Relaxed surfaces of Ge17Se3 (Pmma)

Miller indices refer to the conventional cell with roughly a = 4.1 Å, b = 7.9 Å, c = 31.7 Å. A slab's termination, or an adsorbate's site, needn't be the most stable one. Unless it was free, the lattice is the bulk crystal's, which may come from another functional.

A (001) slab (34 Ge and 6 Se atoms), relaxed in r2SCAN:
40
Lattice="4.0478 0 0 0 7.9231 0 0 0 44.1484" pbc="T T F"
Ge 2.325 7.536 7.138
Se 1.743 1.634 8.432
Se 0.507 6.232 8.406
Ge 0.896 0.063 9.991
Ge 2.916 0.015 11.398
Se 2.948 3.975 11.369
Ge 2.912 2.062 12.83
Ge 3.015 5.889 12.832
Ge 0.896 2.02 14.234
Ge 0.982 5.933 14.234
Ge 0.935 0.015 15.643
Ge 0.935 3.976 15.693
Ge 2.958 0.015 17.059
Ge 2.959 3.976 17.091
Ge 2.966 1.989 18.51
Ge 2.953 5.964 18.509
Ge 0.94 1.992 19.916
Ge 0.93 5.962 19.915
Ge 0.935 3.977 21.349
Ge 0.935 0.015 21.353
Ge 2.959 0.015 22.754
Ge 2.959 3.977 22.759
Ge 2.964 1.992 24.191
Ge 2.955 5.962 24.192
Ge 0.942 1.989 25.597
Ge 0.93 5.964 25.598
Ge 0.935 0.015 27.049
Ge 0.935 3.976 27.016
Ge 2.959 3.977 28.414
Ge 2.959 0.015 28.465
Ge 2.921 2.021 29.874
Ge 3.006 5.933 29.873
Ge 0.889 2.063 31.277
Ge 0.991 5.889 31.276
Ge 0.891 0.015 32.709
Se 0.929 3.975 32.739
Ge 2.919 0.064 34.115
Se 3.765 1.633 35.677
Se 2.531 6.231 35.699
Ge 0.3 7.535 36.969
